Relaxed surfaces of ScFeGe (P-62m)

Miller indices refer to the conventional cell with roughly a = 6.6 Å, c = 4.0 Å. A slab's termination, or an adsorbate's site, needn't be the most stable one. Unless it was free, the lattice is the bulk crystal's, which may come from another functional.

A (0001) slab with H added as an adsorbate (Fe18Ge18HSc18, net moment 1 μB), relaxed in RPBE with the first 28 atoms held:
55
Lattice="6.5405 0 0 0 11.3127 0 0 0 25.0563" pbc="T T F"
Ge 3.268 1.909 6.074
Ge 6.538 3.748 6.074
Ge 6.538 7.565 6.074
Ge 3.268 9.404 6.074
Fe 5.047 0 6.221
Fe 0.77 1.282 6.228
Fe 4.041 4.374 6.228
Fe 1.777 5.656 6.221
Fe 4.041 6.939 6.228
Fe 0.77 10.03 6.228
Ge 0.001 0 8.234
Sc 2.801 0 8.195
Sc 5.134 2.423 8.19
Sc 1.864 3.233 8.19
Ge 3.272 5.656 8.234
Sc 6.072 5.656 8.195
Sc 1.864 8.08 8.19
Sc 5.134 8.889 8.19
Fe 5.088 0 10.263
Fe 0.725 1.243 10.263
Ge 3.271 1.888 10.263
Ge 0.001 3.769 10.263
Fe 3.995 4.413 10.263
Fe 1.817 5.656 10.263
Fe 3.995 6.9 10.263
Ge 0.001 7.544 10.263
Ge 3.271 9.425 10.263
Fe 0.725 10.069 10.263
Ge 0.006 0.008 12.321
Sc 5.145 2.411 12.282
Sc 1.872 3.245 12.283
Ge 3.273 5.648 12.323
Sc 6.049 5.653 12.261
Sc 1.887 8.058 12.262
Sc 5.147 8.916 12.265
Sc 2.783 11.31 12.282
Ge 0.004 7.55 14.234
Ge 3.276 1.89 14.298
Ge 6.54 3.778 14.3
Ge 3.274 9.408 14.305
Fe 0.721 1.231 14.419
Fe 3.997 4.423 14.409
Fe 1.812 5.665 14.402
Fe 4.003 6.89 14.406
Fe 0.722 10.071 14.396
Fe 5.084 11.304 14.398
Sc 5.173 2.363 16.233
Sc 1.904 3.304 16.227
Sc 6.047 5.705 16.221
Sc 1.831 8.029 16.236
Sc 5.186 8.883 16.238
Sc 2.757 11.307 16.211
Ge 3.286 5.683 16.545
Ge 6.538 11.284 16.555
H 6.536 7.541 17.24
